Relaxed structures from a DFT study of the intrinsic stacking fault on (111) in a random zinc-blende GaAs0.75Sb0.25 alloy

They can include metastable forms and reference structures, such as a clean host or a free molecule. Learned potentials proposed many of the starting structures, and made any amorphous part.

The alloy (54 As, 72 Ga and 18 Sb atoms), relaxed in r2SCAN:
144
Lattice="12.2684 -7.0832 0 0 14.1663 0 2.0447 1.1805 20.0688" pbc="T T T"
Ga 8.052 -2.318 0.282
Ga 2.044 1.196 0.285
Ga 6.15 8.254 0.344
Ga 10.115 1.115 0.373
Ga 6.071 1.234 0.426
Ga 4.06 4.741 0.39
Ga 2.16 8.337 0.449
Ga 4.114 11.835 0.411
Ga 0.09 4.648 0.529
Ga 8.076 4.772 0.452
Ga 10.225 8.089 0.457
Ga 0.138 11.839 0.455
As 6.119 8.217 2.793
Sb 8.135 -2.378 2.888
Sb 2.039 1.202 2.897
As 6.09 1.239 2.921
As 12.305 4.73 2.929
As 4.079 4.752 2.879
As 8.155 4.759 2.916
As 10.22 8.182 2.923
As 2.119 8.254 2.908
As 4.102 11.797 2.891
As 12.316 -2.386 2.992
Sb 10.229 1.2 2.964
Ga 6.104 5.923 3.626
Ga 8.141 9.283 3.638
Ga 4.152 9.432 3.628
Ga 12.42 2.406 3.74
Ga 2.072 12.906 3.749
Ga 12.167 -4.712 3.825
Ga 10.306 -1.26 3.829
Ga 6.039 -1.089 3.799
Ga 8.068 2.441 3.787
Ga 4.143 2.461 3.799
Ga 2.072 5.901 3.787
Ga 10.231 5.867 3.768
As 12.296 2.349 6.214
As 2.052 13.033 6.212
As 12.275 -4.731 6.309
As 10.245 -1.195 6.288
As 6.129 -1.069 6.279
As 4.071 2.366 6.293
As 8.162 2.36 6.262
As 1.987 5.861 6.293
Sb 6.108 5.867 6.256
As 10.285 5.865 6.254
Sb 8.218 9.446 6.269
Sb 4.067 9.472 6.252
Ga 10.237 1.181 6.921
Ga 12.336 4.705 6.968
Ga 4.085 11.961 7.047
Ga 12.241 -2.392 7.142
Ga 8.166 -2.234 7.134
Ga 2.044 1.185 7.086
Ga 6.116 1.242 7.136
Ga 8.28 4.675 7.105
Ga 1.958 8.188 7.146
Ga 3.972 4.662 7.178
Ga 10.333 8.191 7.166
Ga 6.133 8.265 7.275
Sb 10.224 1.131 9.544
As 8.177 -2.38 9.631
As 12.287 -2.417 9.632
As 2.047 1.244 9.604
As 6.111 1.219 9.622
As 8.119 4.778 9.572
Sb 12.287 4.781 9.582
As 2.086 8.165 9.635
As 10.215 8.292 9.645
As 4.068 4.707 9.658
As 6.139 8.241 9.722
Sb 4.114 11.831 9.659
Ga 8.111 2.457 10.342
Ga 12.382 2.315 10.407
Ga 10.101 5.954 10.404
Ga 12.275 -4.739 10.469
Ga 10.235 -1.338 10.455
Ga 6.25 -1.107 10.511
Ga 4.073 2.369 10.459
Ga 2.035 5.839 10.482
Ga 6.098 5.899 10.454
Ga 4.086 9.34 10.514
Ga 8.164 9.445 10.475
Ga 2.064 13.157 10.571
As 10.221 -1.314 12.913
As 4.045 2.35 12.938
Sb 8.119 2.343 12.935
As 6.076 5.938 12.936
As 12.29 -4.692 12.956
As 6.126 -1.212 12.974
Sb 12.333 2.348 12.998
As 2.066 5.849 12.953
Sb 10.211 5.973 13.01
As 4.123 9.428 12.983
As 8.154 9.454 12.967
As 2.114 13.066 13.029
Ga 8.195 -0.153 13.709
Ga 12.252 -0.163 13.698
Ga 5.988 3.612 13.739
Ga 10.212 -3.62 13.8
Ga 4.147 0.035 13.831
Ga 2.051 3.525 13.783
Ga 4.061 7.084 13.78
Ga 12.384 7.186 13.841
Ga 6.138 10.614 13.79
Ga 2.196 10.711 13.826
Ga 10.202 3.54 13.925
Ga 8.044 7.149 13.862
As 10.205 -3.636 16.282
Sb 8.173 -0.05 16.311
As 4.056 -0.024 16.322
Sb 12.271 -0.026 16.291
As 2.046 3.49 16.267
Sb 6.082 3.589 16.348
As 4.12 7.102 16.252
As 8.158 7.129 16.341
As 12.288 7.122 16.291
As 6.116 10.587 16.289
As 2.123 10.691 16.281
As 10.244 3.625 16.365
Ga 12.33 4.769 17.013
Ga 2.164 8.338 17.009
Ga 12.26 -2.527 17.061
Ga 2.043 1.159 17.144
Ga 10.233 8.227 17.13
Ga 8.173 -2.518 17.158
Ga 6.026 1.121 17.208
Ga 10.209 1.319 17.208
Ga 3.937 4.822 17.177
Ga 8.244 4.819 17.203
Ga 6.119 8.262 17.152
Ga 4.131 11.815 17.165
As 2.075 1.157 19.622
As 10.114 1.221 19.646
As 4.094 4.733 19.636
Sb 12.277 4.768 19.624
As 10.205 8.239 19.623
Sb 2.101 8.258 19.625
As 6.151 8.272 19.63
As 8.125 11.77 19.614
Sb 12.264 -2.439 19.662
As 6.128 1.182 19.659
As 8.143 4.759 19.68
As 4.169 11.837 19.659

The alloy (54 As, 72 Ga and 18 Sb atoms), relaxed in r2SCAN:
144
Lattice="12.2684 -7.0832 0 0 14.1663 0 -2.0447 1.1805 20.0685" pbc="T T T"
Ga 8.056 -2.316 0.288
Ga 2.034 1.185 0.292
Ga 6.145 8.259 0.346
Ga 4.107 -2.333 0.407
Ga 10.119 1.11 0.351
Ga 6.072 1.231 0.435
Ga 4.055 4.742 0.385
Ga 10.222 8.092 0.446
Ga 0.079 4.647 0.535
Ga 8.073 4.772 0.453
Ga 2.157 8.342 0.459
Ga 0.141 11.836 0.456
As 6.115 8.227 2.796
Sb 8.148 -2.376 2.899
Sb 2.032 1.184 2.905
As 6.093 1.227 2.93
Sb 10.244 1.19 2.939
As 4.074 4.76 2.867
As 8.162 4.759 2.914
As 10.223 8.188 2.908
As 2.115 8.265 2.922
As 0.052 11.806 2.934
As 4.093 11.79 2.886
As 0.036 4.701 3
Ga 6.102 5.929 3.612
Ga 8.147 9.281 3.637
Ga 4.148 9.44 3.648
Ga 10.253 5.873 3.736
Ga 6.026 -1.121 3.796
Ga -0.103 2.374 3.827
Ga 8.097 2.426 3.761
Ga 4.134 2.465 3.77
Ga 2.063 5.909 3.775
Ga 0.135 9.486 3.762
Ga 2.081 12.893 3.792
Ga 10.306 -1.242 3.864
As 8.207 2.342 6.228
Sb 6.116 5.873 6.236
As 10.318 5.876 6.21
As 0.003 9.43 6.248
Sb 8.226 -4.724 6.27
As 2.063 -1.163 6.269
As 10.246 -1.173 6.334
As 6.109 -1.108 6.272
As 0.002 2.353 6.312
As 4.055 2.373 6.251
As 1.966 5.881 6.274
Sb 4.055 9.482 6.28
Ga 6.131 1.241 6.984
Ga 8.32 4.673 6.986
Ga 0.051 11.777 7.008
Ga 8.167 -2.237 7.132
Ga 2.038 1.176 7.073
Ga 10.247 1.182 7.075
Ga 3.953 4.682 7.116
Ga 4.089 -2.223 7.182
Ga -0.027 4.692 7.151
Ga 1.938 8.202 7.159
Ga 10.337 8.176 7.171
Ga 6.132 8.274 7.268
As 8.192 -2.386 9.623
Sb 6.132 1.144 9.59
As 10.284 1.11 9.587
As 2.023 1.202 9.581
As -0.003 4.708 9.64
As 3.978 4.777 9.581
Sb 8.203 4.791 9.593
As 2.03 8.228 9.646
Sb 0.03 11.806 9.635
As 10.242 -5.858 9.657
As 6.1 8.313 9.713
As 4.096 11.79 9.663
Ga 3.997 2.454 10.347
Ga 10.226 -1.223 10.444
Ga 8.31 2.322 10.403
Ga 5.989 5.947 10.385
Ga 8.189 -4.718 10.466
Ga 6.147 -1.329 10.484
Ga 2.153 -1.11 10.501
Ga 0.006 2.368 10.455
Ga 1.991 5.915 10.472
Ga 0.008 9.332 10.511
Ga 4.034 9.444 10.481
Ga 10.259 6.052 10.592
As 6.131 -1.311 12.933
As 10.252 -1.227 12.927
Sb 4.02 2.345 12.939
As -0.034 2.355 12.935
As 1.982 5.948 12.947
As 8.203 -4.684 12.952
Sb 8.252 2.345 12.996
Sb 6.114 5.966 12.996
As 10.302 5.974 13.042
As 0.038 9.424 12.981
As 4.046 9.453 12.972
As 2.029 12.954 12.968
Ga 4.096 -0.152 13.711
Ga 8.173 -0.163 13.696
Ga 1.899 3.621 13.75
Ga 10.236 -3.55 13.771
Ga 0.062 0.04 13.834
Ga 10.382 3.621 13.832
Ga -0.031 7.086 13.786
Ga 8.292 7.184 13.824
Ga 6.117 10.543 13.796
Ga 2.042 10.617 13.799
Ga 6.116 3.535 13.918
Ga 3.955 7.15 13.868
As 10.231 -3.592 16.258
Sb 4.084 -0.05 16.311
Sb 8.192 -0.025 16.289
As 10.308 3.604 16.284
As 0.035 7.098 16.257
As 4.073 7.128 16.346
As 8.2 7.122 16.278
As 6.117 10.528 16.278
As 2.03 10.59 16.294
As -0.027 14.144 16.323
Sb 1.995 3.592 16.357
As 6.161 3.623 16.36
Ga 8.174 -2.527 17.049
Ga 10.352 1.253 17.013
Ga 8.245 4.77 17.009
Ga 6.146 8.226 17.13
Ga 10.222 8.241 17.134
Ga 1.94 1.123 17.214
Ga 6.124 1.317 17.202
Ga -0.153 4.819 17.187
Ga 4.16 4.816 17.207
Ga 2.031 8.264 17.154
Ga 4.089 11.65 17.161
Ga 0.044 11.816 17.165
Sb 8.17 -2.438 19.65
As 6.021 1.219 19.641
As -0.005 4.727 19.647
Sb 8.185 4.77 19.622
As 6.109 8.239 19.624
As 10.246 8.235 19.614
Sb -1.984 8.254 19.625
As 2.055 8.275 19.633
As 4.035 11.774 19.619
As 2.035 1.182 19.666
As 4.05 4.756 19.683
As 0.076 11.836 19.655

The alloy (54 As, 72 Ga and 18 Sb atoms), relaxed in r2SCAN:
144
Lattice="12.2684 -7.0832 0 0 14.1663 0 0 -2.3611 20.0663" pbc="T T T"
Ga 8.048 -2.319 0.299
Ga 2.043 1.18 0.301
Ga 6.144 8.248 0.341
Ga 4.103 -2.33 0.409
Ga 10.11 1.114 0.361
Ga 6.073 1.231 0.426
Ga 4.064 4.738 0.387
Ga 0.087 4.638 0.518
Ga 8.079 4.773 0.458
Ga 10.229 8.078 0.457
Ga 2.159 8.338 0.461
Ga 0.14 11.846 0.452
As 6.115 8.212 2.788
As 10.229 -6.001 2.923
As 4.084 -2.364 2.891
Sb 8.132 -2.376 2.908
Sb 2.039 1.179 2.919
As 6.088 1.24 2.92
Sb 10.227 1.212 2.949
As 4.087 4.755 2.871
As 8.163 4.765 2.924
As 2.12 8.267 2.922
As 0.042 11.829 2.928
As 0.049 4.689 2.975
Ga 8.147 -4.904 3.615
Ga 6.11 5.921 3.638
Ga 4.165 9.448 3.631
Ga 0.14 9.516 3.725
Ga 12.167 -4.716 3.826
Ga 2.065 -1.277 3.819
Ga 10.325 -1.244 3.807
Ga 6.009 -1.089 3.798
Ga 8.066 2.447 3.785
Ga 4.136 2.466 3.786
Ga 2.074 5.896 3.76
Ga 10.244 5.855 3.795
Sb 8.221 -4.75 6.235
As 0.002 9.478 6.196
As 2.037 -1.164 6.306
As 10.274 -1.167 6.26
As 6.085 -1.066 6.274
As 0.004 2.342 6.31
As 4.055 2.378 6.274
As 8.16 2.375 6.259
As 10.296 5.844 6.298
As 1.986 5.852 6.254
Sb 6.119 5.858 6.274
Sb 4.072 9.481 6.255
Ga 10.238 1.212 6.918
Ga 8.171 -2.23 6.957
Ga 1.921 8.196 7.021
Ga 12.253 -2.399 7.129
Ga 2.046 1.181 7.093
Ga 6.105 1.265 7.096
Ga 0.046 11.776 7.137
Ga 10.336 -5.996 7.172
Ga 4.078 -2.228 7.171
Ga 3.965 4.671 7.172
Ga 8.286 4.674 7.159
Ga 6.131 8.259 7.277
Sb 10.232 1.252 9.546
Sb 8.169 -2.4 9.568
As 4.072 -2.312 9.645
As 2.051 1.173 9.604
As 6.05 1.259 9.568
As 0.058 4.635 9.622
As 8.173 4.766 9.641
Sb 2.052 8.253 9.642
As 0.013 11.861 9.636
As 10.27 -5.973 9.651
As 4.069 4.695 9.654
As 6.14 8.219 9.726
Ga 10.343 -1.216 10.386
Ga 6.064 -1.063 10.357
Ga 8.05 2.423 10.384
Ga 8.213 -4.882 10.465
Ga 2.037 -1.155 10.458
Ga 0.02 2.299 10.458
Ga 4.042 2.375 10.455
Ga 2.049 5.787 10.532
Ga 6.1 5.869 10.483
Ga 10.236 5.88 10.49
Ga 4.184 9.51 10.5
Ga 0.016 9.597 10.568
As 8.187 -4.853 12.92
As 2.001 -1.181 12.937
Sb 6.075 -1.188 12.945
As 0.034 2.31 12.937
As 4.03 2.404 12.937
Sb 10.296 -1.19 12.983
Sb 8.164 2.43 12.995
As 2.083 5.879 12.996
As 6.101 5.895 12.973
As 10.246 5.929 12.969
As 4.07 9.409 12.966
As 0.069 9.518 13.026
Ga 6.145 -3.694 13.694
Ga 10.222 -3.699 13.691
Ga 3.942 0.08 13.743
Ga 0.008 -0.009 13.783
Ga 2.018 3.539 13.792
Ga 10.337 3.638 13.838
Ga 8.163 7.002 13.796
Ga 4.094 7.071 13.794
Ga 0.155 7.168 13.827
Ga 2.099 10.665 13.824
Ga 8.167 0.001 13.921
Ga 6.001 3.599 13.872
Sb 6.128 -3.59 16.3
Sb 10.236 -3.563 16.288
As 0.003 -0.044 16.267
As 2.077 3.559 16.262
As 6.117 3.587 16.347
As 10.246 3.583 16.287
As 4.074 7.05 16.291
As 8.158 6.991 16.279
As 0.081 7.151 16.281
As 2.013 10.606 16.315
Sb 4.041 0.055 16.35
As 8.208 0.088 16.362
Ga 10.29 1.232 17.014
Ga 0.125 4.8 17.016
Ga 10.212 -6.066 17.058
Ga 8.191 4.687 17.129
Ga 0 11.788 17.134
Ga 3.983 -2.417 17.202
Ga 8.166 -2.223 17.198
Ga 1.896 1.277 17.188
Ga 6.207 1.277 17.206
Ga 4.075 4.722 17.152
Ga 6.13 8.112 17.162
Ga 2.087 8.277 17.16
As 8.066 -2.328 19.638
As 2.052 1.177 19.645
Sb 10.233 1.228 19.624
Sb 0.056 4.713 19.63
As 4.1 4.727 19.628
As 8.159 4.695 19.621
As 6.076 8.227 19.621
As 0.031 11.78 19.61
Sb 10.21 -5.988 19.661
As 4.083 -2.362 19.655
As 6.103 1.214 19.681
As 2.119 8.292 19.654

The alloy (54 As, 72 Ga and 18 Sb atoms), relaxed in r2SCAN:
144
Lattice="12.2684 -7.0832 0 0 14.1663 0 -2.0447 1.1805 20.0675" pbc="T T T"
Ga 8.056 -2.315 0.301
Ga 2.039 1.188 0.303
Ga 4.102 -2.333 0.407
Ga 10.114 1.108 0.361
Ga 6.07 1.223 0.431
Ga 4.065 4.74 0.406
Ga 2.16 8.337 0.447
Ga 6.156 8.254 0.355
Ga 0.096 4.649 0.527
Ga 8.081 4.774 0.453
Ga 10.226 8.094 0.454
Ga 0.136 11.839 0.461
As 6.127 8.224 2.805
Sb 8.144 -2.361 2.913
Sb 2.03 1.193 2.915
As 6.081 1.216 2.924
Sb 10.224 1.197 2.95
As 4.088 4.752 2.894
As 8.163 4.76 2.915
As 10.224 8.196 2.919
As 2.113 8.268 2.907
As 0.027 11.815 2.939
As 4.069 11.796 2.887
As 0.06 4.71 2.99
Ga 6.12 5.925 3.632
Ga 8.155 9.299 3.642
Ga 4.151 9.439 3.621
Ga 0.129 9.489 3.734
Ga 10.332 -1.244 3.841
Ga 6.003 -1.124 3.797
Ga -0.101 2.39 3.821
Ga 4.141 2.448 3.792
Ga 8.063 2.431 3.755
Ga 2.086 5.921 3.776
Ga 10.232 5.884 3.762
Ga 2.047 12.901 3.789
As 8.163 2.346 6.203
Sb 6.138 5.871 6.25
As 10.28 5.884 6.235
As -0.012 9.435 6.197
Sb 4.056 9.475 6.229
Sb 8.234 -4.709 6.263
As 10.279 -1.172 6.29
As 2.02 -1.15 6.252
As 6.09 -1.125 6.262
As 4.068 2.338 6.266
As 0.013 2.371 6.289
As 2.005 5.892 6.263
Ga 8.191 -0.007 6.946
Ga 10.225 3.523 6.941
Ga 1.906 10.701 7.032
Ga 0.007 0.019 7.089
Ga 4.049 -0.005 7.101
Ga 6.125 3.404 7.08
Ga 2.044 3.546 7.076
Ga 0.007 7.112 7.103
Ga 10.35 -3.471 7.171
Ga 6.133 -3.43 7.178
Ga 3.983 7.037 7.178
Ga 8.305 7.019 7.194
As 6.068 3.565 9.524
As 10.265 -3.557 9.644
As 4.042 0.005 9.591
Sb 8.158 -0.046 9.58
As -0.002 0.072 9.597
As 2.03 3.561 9.571
Sb 10.225 3.575 9.576
As 0.047 7.03 9.613
As 4.092 7.052 9.639
Sb 2.054 10.622 9.644
As 8.21 7.108 9.661
As 6.151 10.586 9.652
Ga 4.071 2.377 10.299
Ga 6.146 5.893 10.339
Ga 0.023 2.38 10.439
Ga 8.034 2.438 10.386
Ga 8.211 -4.698 10.462
Ga 6.005 -1.267 10.464
Ga 10.333 -1.248 10.488
Ga 1.998 -1.065 10.492
Ga 2.073 5.889 10.456
Ga 10.265 6.034 10.517
Ga 4.186 9.362 10.503
Ga -0.012 9.309 10.554
As 6.094 -1.299 12.929
Sb 4.041 2.338 12.915
As -0.032 2.355 12.934
As 1.993 5.945 12.945
As 8.207 -4.68 12.961
As 10.265 -1.228 12.967
Sb 8.209 2.37 12.987
Sb 6.146 5.954 12.975
As 10.311 5.975 13
As 0.033 9.417 13.019
As 4.077 9.435 12.994
As 2.002 12.957 12.972
Ga 8.155 -0.152 13.669
Ga 4.071 -0.145 13.723
Ga 1.913 3.613 13.731
Ga 10.243 -3.554 13.791
Ga 0.052 0.042 13.842
Ga 10.364 3.63 13.817
Ga -0.02 7.079 13.814
Ga 8.307 7.181 13.819
Ga 2.051 10.611 13.797
Ga 6.124 10.552 13.809
Ga 3.978 7.129 13.865
Ga 6.101 3.543 13.957
As 10.232 -3.591 16.275
Sb 4.07 -0.05 16.321
Sb 8.186 -0.02 16.27
Sb 2.003 3.587 16.344
As 10.296 3.606 16.272
As 0.042 7.1 16.277
As 4.084 7.12 16.344
As 8.207 7.122 16.276
As 6.123 10.539 16.289
As 2.035 10.589 16.297
As -0.04 14.146 16.327
As 6.149 3.63 16.387
Ga 10.346 1.255 17.005
Ga 8.243 4.773 17.014
Ga 8.178 -2.516 17.059
Ga 6.154 8.228 17.125
Ga 10.219 8.243 17.148
Ga 1.929 1.124 17.215
Ga 6.119 1.313 17.2
Ga -0.14 4.814 17.188
Ga 4.153 4.818 17.225
Ga 2.045 8.262 17.158
Ga 4.089 11.651 17.173
Ga 0.038 11.814 17.158
As 6.022 1.214 19.639
As 0.012 4.725 19.648
Sb 8.189 4.766 19.624
As 6.12 8.239 19.62
As 10.251 8.237 19.625
Sb -1.987 8.256 19.619
As 2.069 8.27 19.639
As 4.038 11.771 19.631
Sb 8.176 -2.432 19.661
As 2.032 1.18 19.664
As 4.055 4.754 19.697
As 0.072 11.834 19.651

The alloy (54 As, 72 Ga and 18 Sb atoms), relaxed in r2SCAN:
144
Lattice="12.2684 -7.0832 0 0 14.1663 0 0 -2.3611 20.067" pbc="T T T"
Ga 8.052 -2.311 0.312
Ga 2.043 1.191 0.296
Ga 4.099 -2.331 0.408
Ga 10.108 1.114 0.368
Ga 6.066 1.227 0.423
Ga 4.067 4.741 0.402
Ga 8.079 4.782 0.445
Ga 6.154 8.254 0.359
Ga 0.096 4.648 0.535
Ga 10.229 8.095 0.452
Ga 2.157 8.34 0.453
Ga 0.134 11.844 0.457
As 6.13 8.215 2.811
As 10.233 -5.977 2.919
As 4.068 -2.379 2.887
Sb 8.144 -2.366 2.923
Sb 2.04 1.189 2.911
As 6.082 1.214 2.917
As 4.093 4.748 2.889
As 8.166 4.764 2.906
As 2.112 8.261 2.911
As 0.028 11.813 2.936
Sb 10.219 1.196 2.958
As 0.068 4.702 2.994
Ga 8.16 -4.877 3.641
Ga 6.122 5.914 3.636
Ga 4.151 9.429 3.623
Ga 0.128 9.489 3.73
Ga 12.179 -4.7 3.823
Ga 2.048 -1.268 3.787
Ga 10.34 -1.25 3.838
Ga 5.996 -1.126 3.794
Ga 4.149 2.45 3.792
Ga 8.054 2.442 3.751
Ga 2.095 5.913 3.781
Ga 10.233 5.88 3.766
As 8.146 2.37 6.2
As 12.256 2.358 6.191
As 10.275 5.879 6.241
Sb 4.052 9.463 6.232
Sb 8.236 -4.726 6.262
As 10.289 -1.174 6.282
As 2.02 -1.145 6.251
As 6.077 -1.118 6.254
As 0.025 2.366 6.292
As 4.075 2.352 6.27
As 2.02 5.884 6.271
Sb 6.134 5.855 6.258
Ga 8.192 0.01 6.88
Ga 10.221 3.516 6.946
Ga 1.908 10.705 7.027
Ga 0.003 0.014 7.091
Ga 4.037 0.023 7.101
Ga 6.112 3.407 7.146
Ga 2.055 3.539 7.097
Ga 0.027 7.118 7.086
Ga 10.354 -3.484 7.157
Ga 6.134 -3.434 7.152
Ga 3.997 7.026 7.2
Ga 8.291 6.998 7.203
Sb 8.157 -0.026 9.489
As 12.262 -7.016 9.598
As 6.147 -3.583 9.619
As 10.27 -3.572 9.627
As 4.025 0.046 9.593
As 2.047 3.553 9.602
As 6.055 3.56 9.615
Sb 10.217 3.565 9.585
As 0.074 7.044 9.588
Sb 2.054 10.629 9.638
As 4.105 7.033 9.669
As 8.189 7.076 9.671
Ga 6.009 -1.236 10.336
Ga 10.326 -1.223 10.348
Ga 8.202 -4.727 10.413
Ga 0.037 2.376 10.443
Ga 4.06 2.384 10.45
Ga 8.039 2.408 10.414
Ga 2.002 -1.059 10.489
Ga 2.074 5.879 10.475
Ga 6.139 5.884 10.475
Ga 10.259 6.026 10.516
Ga 4.183 9.357 10.48
Ga 12.261 2.233 10.557
As 8.176 -4.826 12.894
Sb 6.06 -1.209 12.941
As 0.034 2.325 12.937
As 4.03 2.415 12.942
As 1.995 -1.163 12.966
Sb 10.29 -1.18 12.964
Sb 8.164 2.429 13.022
As 2.086 5.899 12.97
As 6.111 5.907 12.978
As 10.262 5.958 12.997
As 4.078 9.377 12.962
As 0.067 9.464 13.025
Ga 6.137 -3.703 13.712
Ga 10.214 -3.686 13.682
Ga 0.014 0.016 13.819
Ga 3.945 0.088 13.753
Ga 2.016 3.559 13.78
Ga 10.35 3.637 13.825
Ga 8.167 7.026 13.794
Ga 4.095 7.06 13.817
Ga 2.097 10.647 13.794
Ga 8.157 -0.011 13.919
Ga 6.001 3.609 13.879
Ga 0.154 7.144 13.856
Sb 6.123 -3.6 16.313
Sb 10.232 -3.56 16.279
As 0.005 -0.036 16.293
As 2.082 3.567 16.257
As 10.253 3.582 16.28
As 4.076 7.042 16.31
As 8.16 7.003 16.28
As 0.077 7.134 16.299
As 2.008 10.598 16.296
Sb 4.045 0.052 16.357
As 8.202 0.079 16.361
As 6.118 3.589 16.353
Ga 10.286 1.228 17.01
Ga 0.123 4.788 17.025
Ga 10.212 -6.054 17.068
Ga 8.196 4.694 17.12
Ga 0.004 11.786 17.138
Ga 3.975 -2.423 17.197
Ga 8.163 -2.228 17.201
Ga 1.903 1.288 17.19
Ga 6.207 1.277 17.211
Ga 4.078 4.72 17.168
Ga 6.131 8.108 17.18
Ga 2.083 8.275 17.161
As 8.064 -2.324 19.64
As 2.056 1.191 19.648
Sb 10.23 1.228 19.621
Sb 0.053 4.715 19.634
As 4.107 4.731 19.645
As 8.163 4.707 19.615
As 6.08 8.232 19.637
As 0.031 11.784 19.618
Sb 10.216 -5.969 19.67
As 4.075 -2.362 19.65
As 6.102 1.217 19.686
As 2.114 8.297 19.653

The alloy (54 As, 72 Ga and 18 Sb atoms), relaxed in r2SCAN:
144
Lattice="12.2684 -7.0832 0 0 14.1663 0 2.0447 1.1805 20.0672" pbc="T T T"
Ga 8.05 -2.311 0.302
Ga 2.042 1.191 0.298
Ga 10.106 1.109 0.365
Ga 6.062 1.224 0.421
Ga 4.063 4.737 0.402
Ga 8.078 4.774 0.45
Ga 6.152 8.251 0.357
Ga 4.098 11.832 0.404
Ga 0.093 4.653 0.529
Ga 10.224 8.095 0.458
Ga 2.16 8.336 0.453
Ga 0.134 11.84 0.466
As 6.133 8.219 2.808
Sb 8.144 -2.356 2.912
Sb 2.04 1.198 2.912
As 6.079 1.213 2.914
As 4.094 4.747 2.89
As 12.301 4.733 2.944
As 8.168 4.759 2.913
As 10.23 8.201 2.92
As 2.122 8.264 2.912
As 4.073 11.792 2.884
As 12.335 -2.369 2.992
Sb 10.223 1.201 2.958
Ga 6.123 5.916 3.632
Ga 8.157 9.302 3.638
Ga 4.16 9.435 3.626
Ga 12.406 2.403 3.734
Ga 12.176 -4.689 3.819
Ga 10.334 -1.245 3.839
Ga 6 -1.123 3.795
Ga 4.15 2.449 3.798
Ga 8.049 2.43 3.755
Ga 2.097 5.916 3.782
Ga 10.235 5.892 3.761
Ga 2.055 12.906 3.782
As 8.133 2.346 6.204
As 12.264 2.348 6.192
As 10.275 5.895 6.23
Sb 4.063 9.469 6.235
As 2.032 13.03 6.245
As 12.29 -4.707 6.288
As 10.274 -1.18 6.286
As 6.081 -1.12 6.26
As 4.076 2.342 6.277
As 2.02 5.882 6.271
Sb 6.127 5.855 6.254
Sb 8.227 9.461 6.258
Ga 8.186 -0.011 6.935
Ga 10.21 3.517 6.879
Ga 1.918 10.716 7.015
Ga 4.054 0.012 7.12
Ga 12.281 0.009 7.087
Ga 6.108 3.409 7.148
Ga 2.057 3.534 7.095
Ga 12.287 7.108 7.077
Ga 10.349 -3.484 7.168
Ga 3.992 7.034 7.201
Ga 8.28 7.021 7.18
Ga 6.134 10.747 7.183
Sb 10.205 3.577 9.487
As 10.261 -3.581 9.642
Sb 8.148 -0.056 9.566
As 12.321 -0.088 9.587
As 4.053 0.025 9.621
As 2.051 3.541 9.598
As 6.044 3.565 9.615
As 8.177 7.112 9.644
As 12.289 7.168 9.582
Sb 2.073 10.646 9.623
As 4.101 7.05 9.669
As 6.155 10.608 9.659
Ga 12.245 2.229 10.396
Ga 8.056 2.426 10.364
Ga 6.147 5.906 10.448
Ga 10.259 6.037 10.386
Ga 12.3 -4.694 10.456
Ga 5.997 -1.25 10.504
Ga 10.318 -1.268 10.451
Ga 4.056 2.36 10.455
Ga 2.084 5.863 10.465
Ga 4.197 9.375 10.496
Ga 8.197 9.46 10.47
Ga 2.017 13.121 10.51
As 10.23 -1.3 12.92
As 4.042 2.354 12.945
As 6.09 5.949 12.94
As 12.299 -4.686 12.957
As 6.073 -1.241 12.981
Sb 8.115 2.339 12.958
Sb 12.312 2.334 12.996
As 2.071 5.854 12.952
Sb 10.243 5.978 13.006
As 4.149 9.432 12.981
As 8.154 9.459 12.976
As 2.108 13.063 12.995
Ga 8.168 -0.169 13.685
Ga 12.259 -0.164 13.723
Ga 5.985 3.62 13.745
Ga 10.219 -3.614 13.795
Ga 4.125 0.034 13.838
Ga 2.053 3.533 13.795
Ga 4.068 7.088 13.779
Ga 6.139 10.605 13.831
Ga 2.195 10.709 13.793
Ga 10.203 3.543 13.936
Ga 8.065 7.151 13.86
Ga 12.4 7.191 13.85
As 10.21 -3.629 16.281
Sb 8.162 -0.062 16.294
As 4.046 -0.024 16.324
Sb 12.281 -0.024 16.309
As 2.05 3.496 16.279
As 4.128 7.105 16.254
As 8.17 7.128 16.341
As 12.3 7.127 16.297
As 6.123 10.585 16.318
As 2.122 10.688 16.256
Sb 6.084 3.593 16.352
As 10.247 3.631 16.372
Ga 12.338 4.77 17.012
Ga 2.173 8.344 17.011
Ga 12.262 -2.525 17.071
Ga 10.24 8.231 17.129
Ga 8.181 -2.517 17.176
Ga 6.022 1.119 17.199
Ga 2.045 1.165 17.157
Ga 10.201 1.314 17.192
Ga 3.941 4.825 17.186
Ga 8.246 4.82 17.211
Ga 6.128 8.256 17.161
Ga 4.123 11.813 17.16
As 2.071 1.157 19.632
As 10.103 1.216 19.633
As 4.095 4.729 19.645
Sb 12.276 4.765 19.624
As 10.205 8.241 19.622
Sb 2.1 8.261 19.625
As 6.152 8.266 19.64
As 8.124 11.77 19.633
Sb 12.259 -2.433 19.67
As 6.118 1.176 19.651
As 8.142 4.754 19.686
As 4.155 11.832 19.654
